Relaxed surfaces of Bi2CuO4 (P4/ncc)

Miller indices refer to the conventional cell with roughly a = 8.5 Å, c = 5.8 Å. A slab's termination, or an adsorbate's site, needn't be the most stable one. Unless it was free, the lattice is the bulk crystal's, which may come from another functional.

A (001) slab with H2O added as an adsorbate (Bi16Cu8H2O33), relaxed in r2SCAN with the first 37 atoms held:
59
Lattice="8.497 0 0 0 8.497 0 0 0 25.2546" pbc="T T F"
Cu 2.124 2.124 6.011
O 2.753 0.307 6.203
O 0.307 1.495 6.203
O 3.942 2.753 6.203
O 1.495 3.942 6.203
Bi 4.678 0.66 6.931
Bi 8.067 3.589 6.931
Bi 3.589 4.678 6.931
Bi 0.66 8.067 6.931
O 5.581 4.601 7.982
O 8.145 5.581 7.982
Cu 6.373 6.373 8.049
O 4.601 7.164 7.982
O 7.164 8.145 7.982
Cu 2.124 2.124 8.823
O 1.196 0.391 8.879
O 3.857 1.196 8.879
O 0.391 3.053 8.879
O 3.053 3.857 8.879
Bi 7.704 0.629 9.883
Bi 5.042 3.619 9.883
Bi 0.629 5.042 9.883
Bi 3.619 7.704 9.883
O 7.249 4.659 10.82
O 4.659 5.496 10.82
O 8.086 7.249 10.82
O 5.496 8.086 10.82
Cu 6.373 6.373 10.926
Cu 2.124 2.124 11.827
O 3.001 0.411 11.934
O 0.411 1.247 11.934
O 3.837 3.001 11.934
O 1.247 3.837 11.934
Bi 4.878 0.794 12.871
Bi 7.868 3.455 12.871
Bi 3.455 4.878 12.871
Bi 0.794 7.868 12.871
O 4.649 7.299 13.85
O 5.448 4.637 13.87
O 8.109 5.445 13.877
Cu 6.371 6.374 13.921
O 7.304 8.099 13.874
Cu 2.13 2.122 14.715
O 1.313 0.363 14.765
O 3.895 1.329 14.772
O 0.358 2.924 14.781
O 2.922 3.896 14.781
Bi 7.82 0.469 15.806
Bi 4.92 3.815 15.82
Bi 0.442 4.897 15.809
Bi 3.804 7.825 15.82
O 7.022 4.569 16.556
O 4.575 5.731 16.562
O 8.207 7.045 16.601
O 5.734 8.186 16.551
Cu 6.382 6.382 16.749
H 0.924 7.71 17.658
O 1.588 8.367 17.984
H 1.523 8.35 18.942
